Relaxed point defects in Sc5GaS4 (I4/m)

Each is one defect in a periodic cell, named by the atoms that it adds and removes. Nearby atoms may have rearranged, and its site needn't be the most stable one. Unless it was free, the lattice is the bulk crystal's, which may come from another functional.

One interstitial He atom (Ga2HeS8Sc10), relaxed in r2SCAN with the lattice free:
21
Lattice="4.2102 -4.2064 2.6553 0.0018 8.4174 0.0045 -4.2172 4.2121 7.9858" pbc="T T T"
Sc -0.856 2.502 2.546
S 1.692 3.354 2.546
Sc 0.832 5.972 2.533
S 3.339 -1.649 2.599
Ga -0.022 0.027 2.592
Sc 2.504 0.846 2.555
He -0.028 4.256 3.93
S 2.447 0.914 5.203
S -0.92 2.525 5.305
Sc 1.714 3.415 5.305
Sc -1.803 5.084 5.319
S 0.848 5.973 5.321
S -2.585 7.606 5.256
Sc -0.045 8.458 5.272
Sc -0.886 2.54 7.944
S -1.71 5.066 7.913
Sc -2.568 7.598 7.895
Ga -0.055 8.441 7.926
S -3.409 10.102 7.927
Sc 0.774 5.926 7.964
Sc -0.031 8.436 10.575
